Relaxed structures: amorphous Co50Fe40Ta10

A learned potential made each cell by melting and quenching, and DFT then relaxed it at 0 K.

A cell of the glass, with its volume free (Co50Fe40Ta10), relaxed in r2SCAN:
100
Lattice="10.6349 0 0 0 10.6349 0 0 0 10.6349" pbc="T T T"
Fe 8.589 1.614 0.086
Co 3.647 9.316 0.07
Fe 2.652 0.934 0.171
Fe 0.528 4.958 0.312
Ta 8.821 6.052 0.3
Fe 2.69 3.527 0.426
Fe 7.446 8.273 0.786
Ta 6.064 0.137 0.853
Co 4.835 4.518 1.111
Fe 9.002 10.051 1.142
Fe 1.269 9.862 1.193
Co 2.463 5.73 1.305
Co 9.086 3.496 1.412
Co 6.616 2.646 1.494
Co 5.298 8.276 1.628
Co 10.429 1.301 1.677
Fe 4.162 1.976 1.987
Ta 0.554 7.477 1.964
Co 2.968 8.037 2.004
Fe 7.043 5.381 2.141
Co 3.732 10.343 2.107
Co 0.746 3.506 2.292
Fe 8.195 1.276 2.547
Co 8.833 7.745 2.541
Co 9.817 5.36 2.583
Co 1.807 1.375 2.739
Co 3.12 3.875 2.81
Fe 4.402 6.285 2.863
Co 7.286 9.695 2.924
Co 5.454 3.666 3.24
Fe 5.904 1.088 3.55
Ta 10.118 10.105 3.49
Fe 1.515 5.452 3.556
Fe 6.578 7.553 3.564
Fe 7.993 3.477 3.679
Fe 1.991 9.43 3.704
Co 4.487 9.029 3.911
Co 10.183 2.033 4.067
Fe 3.469 0.799 4.274
Co 8.459 6.121 4.263
Co 10.584 7.133 4.371
Fe 6.14 5.346 4.512
Co 1.849 3.093 4.641
Co 10.124 4.327 4.741
Co 7.893 0.642 4.832
Co 2.477 7.346 4.767
Co 8.661 8.609 4.806
Fe 3.607 5.114 4.904
Co 4.282 2.844 5.034
Co 1.296 0.624 5.163
Co 6.39 9.438 5.183
Fe 6.514 2.709 5.51
Fe 4.775 7.327 5.544
Co 0.473 8.906 5.75
Co 5.152 0.582 5.952
Co 8.853 2.526 6.045
Fe 7.954 4.712 6.003
Fe 9.855 0.385 6.19
Ta 1.137 5.456 6.299
Ta 7.175 7.12 6.304
Ta 3.044 9.499 6.304
Co 0.575 2.69 6.481
Co 2.946 1.507 6.611
Co 5.541 4.8 6.657
Co 9.626 6.941 6.687
Fe 3.07 3.874 6.971
Co 8.223 9.419 6.959
Co 3.491 6.234 7.106
Fe 7.216 0.848 7.206
Co 9.704 4.388 7.375
Fe 5.832 9.124 7.444
Co 5.07 2.489 7.511
Co 1.549 7.641 7.487
Co 7.351 3.286 7.854
Fe 1.076 0.953 7.981
Ta 10.33 9.119 8.198
Co 9.366 1.706 8.326
Fe 5.563 6.805 8.255
Co 7.604 5.497 8.419
Fe 3.628 8.155 8.548
Co 0.946 3.786 8.599
Ta 4.465 0.255 8.675
Fe 10.434 6.274 8.819
Fe 2.848 2.445 8.86
Fe 7.937 7.753 8.898
Ta 4.857 4.541 9.099
Fe 2.316 5.607 9.107
Co 2.004 9.765 9.093
Co 6.745 1.672 9.394
Fe 7.844 10.144 9.388
Fe 9.244 3.822 9.566
Fe 5.744 8.716 9.789
Co 10.55 0.173 10.063
Fe 1.573 7.718 10.207
Fe 0.516 2.431 10.413
Fe 4.816 2.419 10.366
Co 7.065 4.034 10.428
Co 9.796 8.31 10.52
Fe 6.268 6.319 10.567
Co 4.001 6.869 10.593

A cell of the glass, with its volume free (Co50Fe40Ta10), relaxed in r2SCAN:
100
Lattice="10.6444 0 0 0 10.6444 0 0 0 10.6444" pbc="T T T"
Fe 3.73 10.36 0.191
Co 8.195 1.712 0.305
Co 1.948 3.379 0.485
Ta 10.097 5.619 0.634
Co 10.257 3.02 0.723
Co 4.437 6.88 0.659
Fe 6.876 7.892 0.72
Co 2.727 8.402 0.766
Fe 1.581 1.073 0.994
Co 6.242 0.041 1.103
Co 8.13 4.084 1.061
Co 4.074 1.726 1.199
Fe 6.072 5.199 1.194
Co 8.527 9.929 1.27
Fe 0.572 9.555 1.439
Fe 6.372 2.558 1.53
Co 4.915 8.967 1.806
Co 9.94 1.07 1.92
Co 1.289 7.051 1.938
Co 9.571 7.941 1.94
Co 3.373 5.365 2.119
Co 1.133 4.672 2.226
Fe 7.969 6.307 2.528
Co 2.977 10.054 2.619
Co 4.642 3.488 2.763
Co 5.635 6.855 2.817
Fe 7.766 0.826 2.988
Co 0.722 2.597 2.969
Fe 5.154 0.607 3.137
Fe 9.054 3.542 3.133
Co 3.368 7.611 3.105
Fe 7.113 8.937 3.122
Fe 2.88 1.737 3.18
Fe 10.25 6.076 3.411
Co 9.505 9.893 3.452
Co 0.997 0.297 3.577
Fe 6.729 4.495 3.557
Fe 1.092 8.479 3.78
Co 2.588 3.912 4.072
Co 1.869 6.059 4.122
Co 4.521 5.479 4.348
Fe 4.953 8.903 4.284
Co 6.819 2.315 4.405
Co 9.049 7.851 4.388
Fe 9.888 1.589 4.637
Co 0.149 4.143 4.772
Fe 4.534 2.404 4.866
Co 8.632 5.517 5.069
Ta 6.583 6.904 5.262
Ta 3.078 10.419 5.263
Fe 5.746 0.285 5.501
Fe 1.821 2.174 5.533
Fe 0.409 7.047 5.701
Fe 7.523 9.214 5.724
Ta 10.52 9.767 5.793
Co 6.232 4.354 5.905
Ta 3.255 7.15 5.886
Co 8.108 0.761 6.005
Ta 8.551 3.24 6.156
Fe 3.807 4.201 6.217
Fe 1.632 4.891 6.445
Fe 8.997 7.445 6.772
Co 4.979 8.752 6.77
Co 6.353 2.244 6.997
Fe 9.995 5.194 7.034
Co 2.12 8.962 7.029
Fe 4.065 1.713 7.12
Co 0.256 3.012 7.121
Co 5.148 6.205 7.154
Co 1.722 0.744 7.483
Fe 10.038 0.949 7.455
Fe 7.537 5.237 7.702
Co 6.36 10.499 7.715
Co 8.648 9.761 7.839
Fe 2.448 3.193 8.101
Co 5.155 3.892 8.134
Co 1.229 6.699 8.075
Fe 0.098 8.851 8.195
Fe 3.873 10.289 8.207
Ta 6.945 7.826 8.284
Fe 3.209 5.381 8.397
Co 8.13 1.621 8.549
Fe 9.573 6.518 8.898
Ta 3.359 7.841 8.934
Co 9.118 3.828 9.132
Co 0.759 4.583 9.117
Fe 0.573 2.055 9.402
Co 5.527 6.011 9.495
Ta 5.594 1.374 9.586
Co 3.013 1.579 9.571
Co 1.643 10.096 9.604
Fe 6.84 3.714 9.742
Fe 5.382 9.062 9.828
Fe 7.512 10.155 9.826
Fe 10.014 0.048 10.002
Co 7.748 5.993 10.247
Fe 0.748 7.804 10.236
Co 9.055 8.327 10.251
Ta 4.263 3.924 10.549
Co 2.254 5.832 10.559

A cell of the glass, with its volume free (Co50Fe40Ta10), relaxed in r2SCAN:
100
Lattice="10.6505 0 0 0 10.6505 0 0 0 10.6505" pbc="T T T"
Fe 7.693 2.918 0.003
Fe 4.976 1.745 0.155
Fe 2.954 8.153 0.23
Fe 9.343 8.351 0.479
Co 5.277 8.362 0.621
Ta 9.034 0.576 0.683
Co 7.064 6.795 0.965
Co 1.43 3.421 1.241
Fe 2.352 5.834 1.221
Co 1.377 9.85 1.202
Fe 2.683 1.386 1.324
Fe 8.296 4.831 1.309
Co 10.562 5.433 1.306
Fe 5.855 3.764 1.435
Fe 4.779 6.137 1.377
Co 6.659 1.224 1.649
Fe 4.539 10.281 1.582
Co 7.34 9.37 1.67
Co 9.836 2.935 1.915
Co 3.529 3.814 2.268
Ta 0.909 7.654 2.357
Co 0.302 0.896 2.522
Fe 8.707 7.159 2.564
Fe 3.53 8.155 2.568
Fe 9.86 9.518 2.619
Co 4.454 1.715 2.772
Co 7.593 3.193 3.011
Fe 5.981 7.85 3.142
Fe 6.742 5.558 3.154
Fe 8.272 0.822 3.267
Fe 1.842 2.303 3.489
Co 9.197 4.94 3.5
Fe 3.851 5.933 3.543
Ta 1.159 4.809 3.588
Co 5.75 10.205 3.568
Ta 2.684 10.349 3.588
Co 5.246 4.006 3.898
Co 8.097 9.056 4.026
Co 10.189 2.522 4.182
Co 6.11 1.859 4.375
Fe 2.055 7.265 4.614
Fe 10.136 6.865 4.661
Fe 0.447 9.3 4.724
Fe 3.678 2.43 4.907
Co 7.797 6.9 4.91
Co 4.159 8.314 4.855
Co 9.673 0.327 5.05
Co 7.204 0.071 5.405
Co 8.098 2.391 5.441
Fe 7.44 4.677 5.384
Fe 5.335 6.24 5.503
Co 9.788 4.341 5.622
Co 3.344 4.762 5.597
Fe 6.25 8.599 5.716
Fe 1.721 0.93 5.794
Fe 1.444 3.313 5.856
Ta 4.531 0.142 6.002
Co 1.039 5.609 6.122
Fe 2.464 9.25 6.238
Fe 5.517 3.667 6.287
Fe 8.821 8.788 6.314
Fe 10.158 2.119 6.592
Co 0.543 7.912 6.559
Fe 3.009 6.839 6.912
Co 6.3 1.643 6.98
Co 9.33 6.196 6.996
Fe 8.44 0.636 7.219
Fe 3.597 2.449 7.315
Co 0.12 10.298 7.313
Ta 6.984 6.778 7.567
Co 6.674 9.74 7.74
Ta 7.999 3.634 7.823
Co 4.783 5.295 7.834
Co 10.522 4.124 7.916
Fe 2.405 4.457 7.886
Fe 2.495 0.197 8.045
Co 1.202 2.162 8.196
Fe 0.791 6.354 8.304
Ta 4.434 8.755 8.318
Co 4.834 0.685 8.575
Fe 9.821 8.157 8.552
Co 1.829 8.569 8.562
Co 5.568 3.055 8.865
Fe 9.665 1.605 8.966
Co 7.139 1.271 9.201
Co 8.623 9.971 9.198
Co 2.909 6.445 9.315
Co 2.972 2.163 9.624
Ta 9.086 5.833 9.65
Fe 5.176 6.753 9.692
Co 7.263 8.094 9.666
Co 0.372 9.988 9.713
Co 6.628 4.994 9.873
Co 1.241 4.71 9.961
Co 6.158 10.181 10.247
Co 3.26 10.392 10.223
Co 9.984 3.462 10.292
Ta 3.905 4.31 10.315
Co 0.713 7.273 10.452
Co 0.802 1.454 10.624

A cell of the glass, with its volume free (Co50Fe40Ta10), relaxed in r2SCAN:
100
Lattice="10.6568 0 0 0 10.6568 0 0 0 10.6568" pbc="T T T"
Co 9.355 2.215 0.047
Fe 2.171 2.016 0.246
Co 6.607 1.359 0.443
Fe 1.028 6.026 0.517
Co 3.121 7.122 0.5
Fe 2.77 4.417 0.703
Co 1.986 9.824 0.886
Co 6.947 3.575 1.014
Co 4.984 5.253 0.955
Co 7.174 5.999 1.239
Co 10.366 9.367 1.243
Fe 8.482 0.166 1.421
Ta 9.605 6.855 1.372
Fe 7.709 8.538 1.411
Ta 0.164 3.733 1.508
Co 4.485 2.926 1.795
Co 5.512 7.602 1.806
Fe 5.731 10.091 1.87
Co 0.405 1.205 2.06
Co 8.646 2.498 2.258
Ta 3.206 0.691 2.43
Fe 1.305 7.782 2.38
Fe 3.707 6.323 2.649
Co 3.437 8.816 2.56
Fe 6.522 1.566 2.922
Fe 2.281 3.06 2.904
Fe 8.62 4.783 2.851
Fe 1.395 5.46 2.94
Ta 5.988 4.577 3.199
Fe 9.585 8.847 3.331
Co 1.117 9.928 3.313
Fe 7.54 7.121 3.452
Co 4.933 0.016 4.041
Fe 0.1 3.204 4.02
Co 10.039 6.203 3.977
Fe 7.251 9.724 3.952
Ta 9.274 0.885 4.129
Co 4.428 2.347 4.105
Fe 5.087 8.294 4.089
Co 3.464 4.636 4.277
Co 1.651 1.259 4.454
Co 7.873 3.087 4.516
Co 2.859 7.027 4.729
Co 5.149 6.138 5.018
Co 0.723 7.908 4.977
Fe 2.918 9.659 5.005
Co 1.254 5.145 5.262
Co 8.967 7.999 5.349
Fe 6.686 1.275 5.439
Ta 7.677 5.506 5.496
Co 5.415 3.818 5.626
Fe 0.222 10.137 5.624
Fe 6.671 7.848 5.835
Fe 9.581 3.861 5.961
Ta 2.66 3.077 6.112
Co 5.621 9.862 6.14
Fe 4.356 1.19 6.172
Co 0.29 2.019 6.281
Co 10.039 6.183 6.469
Co 4.215 7.897 6.466
Co 8.712 1.528 6.632
Fe 2.147 0.589 6.847
Fe 3.526 5.476 6.927
Ta 8.146 9.875 6.855
Fe 7.269 3.311 7.048
Co 1.589 6.806 7.038
Co 1.949 9.021 7.232
Fe 10.371 8.354 7.381
Fe 0.733 4.477 7.505
Fe 5.963 5.949 7.569
Co 8.211 7.314 7.573
Co 4.081 10.004 7.849
Fe 4.986 3.506 7.862
Co 10.528 0.036 7.959
Co 8.593 4.952 8.133
Fe 6.074 8.538 8.244
Ta 6.078 0.922 8.414
Co 9.594 2.776 8.395
Co 3.573 1.65 8.52
Fe 1.137 1.994 8.568
Fe 3.502 7.767 8.67
Fe 2.719 3.738 8.858
Co 1.99 5.953 9.104
Fe 10.189 6.432 9.085
Co 8.409 0.646 9.162
Co 7.392 2.894 9.346
Co 2.22 10.45 9.269
Fe 4.222 5.471 9.41
Co 6.501 4.942 9.67
Fe 1.113 8.388 9.666
Ta 9.149 9.024 9.692
Co 0.469 4.051 9.774
Fe 7.811 6.9 9.786
Fe 4.879 3.062 10.181
Co 5.565 7.231 10.163
Co 0.13 0.419 10.322
Co 6.581 9.674 10.282
Co 4.307 0.765 10.623
Co 8.886 4.679 10.586
Fe 4.175 9.149 10.654
